Relaxed structures: P63/mmc K3P(0001) on R-3c Al2O3(0001)

3 cells of K3P(0001) on 4 of Al2O3(0001), with [01-10] along [1-210]; the film is strained by −2.8% and −2.8% in the plane and +1.5% along its normal. The learned potential PET-MAD placed the film on the substrate, for up to three pairs of terminations. DFT then relaxed up to 6 Å on each side of the interface, with the rest of the substrate held and the rest of the film rigid, and the same atoms of each slab alone.

The interface (64 Al, 45 K, 96 O and 15 P atoms), relaxed in r2SCAN+rVV10:
220
Lattice="9.4981 0 0 -4.7491 8.2256 0 0 0 56" pbc="T T F"
Al 0.001 2.742 7.379
Al 4.75 2.742 7.379
Al -2.374 6.855 7.379
Al 2.375 6.855 7.379
O 3.249 0.062 7.572
O 7.998 0.062 7.572
O 0.804 1.268 7.572
O 5.553 1.268 7.572
O 3.071 2.781 7.571
O 7.82 2.781 7.571
O 0.875 4.175 7.572
O 5.624 4.175 7.572
O -1.571 5.381 7.572
O 3.178 5.381 7.572
O 0.697 6.894 7.571
O 5.446 6.894 7.571
Al 2.375 1.37 8.454
Al 7.124 1.37 8.454
Al 0 5.483 8.454
Al 4.749 5.483 8.454
Al 0 0 8.718
Al 4.749 0 8.718
Al -2.374 4.112 8.718
Al 2.375 4.112 8.718
O 1.637 0.089 9.719
O 6.386 0.089 9.719
O 3.853 1.371 9.72
O 8.602 1.371 9.72
O 1.634 2.649 9.718
O 6.383 2.649 9.718
O -0.737 4.202 9.719
O 4.012 4.202 9.719
O 1.478 5.484 9.72
O 6.227 5.484 9.72
O -0.74 6.762 9.718
O 4.009 6.762 9.718
Al 0 2.741 10.593
Al 4.749 2.741 10.593
Al -2.375 6.854 10.593
Al 2.375 6.854 10.593
Al 2.374 1.371 11.05
Al 7.123 1.371 11.05
Al 0 5.484 11.05
Al 4.749 5.484 11.05
O 0.727 1.482 11.896
O 5.476 1.482 11.896
O -1.454 2.742 11.896
O 3.295 2.742 11.896
O 0.727 4.001 11.896
O 5.476 4.001 11.896
O -1.647 5.595 11.896
O 3.102 5.595 11.896
O -3.829 6.855 11.896
O 0.92 6.855 11.896
O -1.647 8.114 11.896
O 3.102 8.114 11.896
Al 0 0 12.734
Al 4.749 0 12.734
Al -2.375 4.113 12.734
Al 2.375 4.113 12.734
Al 0 2.742 13.216
Al 4.749 2.742 13.216
Al -2.375 6.855 13.216
Al 2.374 6.855 13.216
O 1.454 0 14.055
O 6.203 0 14.055
O -0.727 1.26 14.055
O 4.022 1.26 14.055
O 1.647 2.853 14.055
O 6.396 2.853 14.055
O -0.92 4.113 14.055
O 3.829 4.113 14.055
O -3.102 5.372 14.055
O 1.647 5.372 14.055
O -0.727 6.966 14.055
O 4.022 6.966 14.055
Al 2.374 1.371 14.893
Al 7.124 1.371 14.893
Al 0 5.484 14.893
Al 4.749 5.484 14.893
Al 0 0 15.375
Al 4.749 0 15.375
Al -2.375 4.113 15.375
Al 2.375 4.113 15.375
O 3.102 0.111 16.213
O 7.851 0.111 16.213
O 0.92 1.371 16.213
O 5.669 1.371 16.213
O 3.102 2.631 16.213
O 7.851 2.631 16.213
O 0.727 4.224 16.213
O 5.476 4.224 16.213
O -1.454 5.484 16.213
O 3.295 5.484 16.213
O 0.727 6.743 16.213
O 5.476 6.743 16.213
Al 0 2.742 17.051
Al 4.749 2.742 17.051
Al -2.375 6.855 17.051
Al 2.374 6.855 17.051
Al 2.374 1.371 17.534
Al 7.124 1.371 17.534
Al 0 5.484 17.534
Al 4.749 5.484 17.534
O -0.727 1.482 18.372
O 4.022 1.482 18.372
O 1.454 2.742 18.372
O 6.203 2.742 18.372
O -0.727 4.001 18.372
O 4.022 4.001 18.372
O -3.102 5.595 18.372
O 1.647 5.595 18.372
O -0.92 6.855 18.372
O 3.829 6.855 18.372
O -3.102 8.114 18.372
O 1.647 8.114 18.372
Al 2.384 4.142 19.241
Al 4.727 8.205 19.238
Al -2.348 4.139 19.279
Al -0.023 8.193 19.251
Al 0.001 2.738 19.558
Al 4.765 2.74 19.569
Al -2.391 6.869 19.736
Al 2.37 6.861 19.74
O 3.29 0.021 20.532
O 8.02 0.013 20.545
O -1.668 5.381 20.546
O 3.106 5.364 20.535
O 5.445 6.958 20.547
O 0.723 1.364 20.575
O -1.53 2.825 20.6
O 3.234 2.817 20.604
O 0.875 4.055 20.561
O 5.617 4.061 20.643
O 0.707 6.982 20.555
O 5.486 1.374 20.66
Al 2.393 1.316 21.59
Al -0.037 5.551 21.61
Al 7.129 1.299 21.697
Al 4.749 5.559 21.691
Al 2.386 4.181 21.852
Al 0.018 8.164 21.937
Al 4.715 8.172 21.851
Al -2.383 4.21 21.957
Al -0.004 2.74 22.074
Al 4.782 2.739 22.091
O 1.55 0.106 22.643
O 1.651 2.718 22.606
O -0.759 4.191 22.64
O 3.916 1.342 22.703
O 8.661 1.339 22.657
O 6.41 2.718 22.703
O 3.981 4.178 22.704
O 1.48 5.458 22.653
O -3.197 5.566 22.796
O -0.784 6.817 22.758
O 3.976 6.823 22.765
O 1.612 8.209 22.806
Al 2.366 6.681 23.535
Al -2.383 7.07 23.526
K 2.853 2.615 24.73
K -0.403 5.036 24.931
K 9.053 0.58 24.986
K 5.391 4.929 25.186
K 5.522 0.676 25.254
P 2.402 6.063 25.897
P -2.354 7.692 25.869
P 7.555 2.811 26.938
K 1.094 2.938 27.388
K -0.892 5.819 27.966
K 3.908 8.048 27.992
K 4.7 2.908 28.194
K 2.655 0.094 29.955
K 7.404 2.836 29.955
K 2.655 5.578 29.955
K 5.821 0.097 31.648
P 8.991 0.099 31.65
K 1.072 2.838 31.648
P 4.242 2.841 31.65
P -0.507 5.582 31.65
K 5.821 5.58 31.648
K 2.653 0.097 33.345
K 7.402 2.838 33.345
K 2.653 5.58 33.345
K 8.983 0.097 35.011
K 4.234 2.838 35.011
K -0.515 5.58 35.011
P 2.649 0.097 36.711
K 5.816 0.096 36.707
K 1.067 2.838 36.707
P 7.398 2.839 36.711
P 2.649 5.58 36.711
K 5.816 5.58 36.707
K 8.984 0.096 38.405
K 4.234 2.838 38.405
K -0.515 5.58 38.405
K 2.655 0.094 40.073
K 7.404 2.836 40.073
K 2.655 5.578 40.073
K 5.821 0.097 41.767
P 8.991 0.099 41.769
K 1.072 2.838 41.767
P 4.242 2.841 41.769
P -0.507 5.582 41.769
K 5.821 5.58 41.767
K 2.653 0.097 43.464
K 7.402 2.838 43.464
K 2.653 5.58 43.464
K 8.985 0.096 45.143
K 4.236 2.838 45.143
K -0.513 5.58 45.143
P 2.652 0.091 46.834
P 7.401 2.833 46.834
P 2.652 5.575 46.834
K 5.825 0.095 46.859
K 1.076 2.836 46.859
K 5.825 5.578 46.859
K 8.99 0.094 48.634
K 4.241 2.836 48.634
K -0.508 5.577 48.634

The strained slab of P63/mmc K3P(0001) alone (45 K and 15 P atoms), relaxed in r2SCAN+rVV10:
60
Lattice="9.4981 0 0 -4.7491 8.2256 0 0 0 38.4" pbc="T T F"
K 4.484 7.739 7.341
K 4.445 3.334 7.361
K -1.222 5.545 7.351
K 5.742 0.072 8.525
K 0.981 2.814 8.564
P 7.264 2.904 9.111
P 2.67 5.558 9.106
P -2.22 8.216 9.102
K 5.735 5.562 10.061
K 8.762 0.299 10.688
K 4.034 2.585 10.696
K -0.337 5.571 10.692
K 2.564 0.082 12.429
K 7.313 2.824 12.429
K 2.564 5.566 12.429
K 5.731 0.085 14.123
P 8.901 0.087 14.124
K 0.981 2.826 14.123
P 4.152 2.829 14.124
P -0.598 5.571 14.124
K 5.731 5.568 14.123
K 2.563 0.085 15.819
K 7.312 2.826 15.819
K 2.563 5.568 15.819
K 8.893 0.085 17.485
K 4.143 2.826 17.485
K -0.606 5.568 17.485
P 2.559 0.085 19.185
K 5.726 0.084 19.181
K 0.976 2.826 19.181
P 7.308 2.827 19.185
P 2.559 5.569 19.185
K 5.725 5.568 19.181
K 8.893 0.084 20.879
K 4.144 2.826 20.879
K -0.605 5.568 20.879
K 2.564 0.082 22.548
K 7.313 2.824 22.548
K 2.564 5.566 22.548
K 5.731 0.085 24.241
P 8.901 0.087 24.243
K 0.981 2.826 24.241
P 4.152 2.829 24.243
P -0.598 5.571 24.243
K 5.731 5.568 24.241
K 2.563 0.085 25.938
K 7.312 2.826 25.938
K 2.563 5.568 25.938
K 8.894 0.084 27.617
K 4.145 2.826 27.617
K -0.604 5.568 27.617
P 2.562 0.079 29.309
K 5.735 0.083 29.333
K 0.986 2.824 29.333
P 7.311 2.821 29.309
P 2.561 5.563 29.309
K 5.735 5.566 29.333
K 8.9 0.082 31.108
K 4.151 2.824 31.108
K -0.598 5.566 31.108
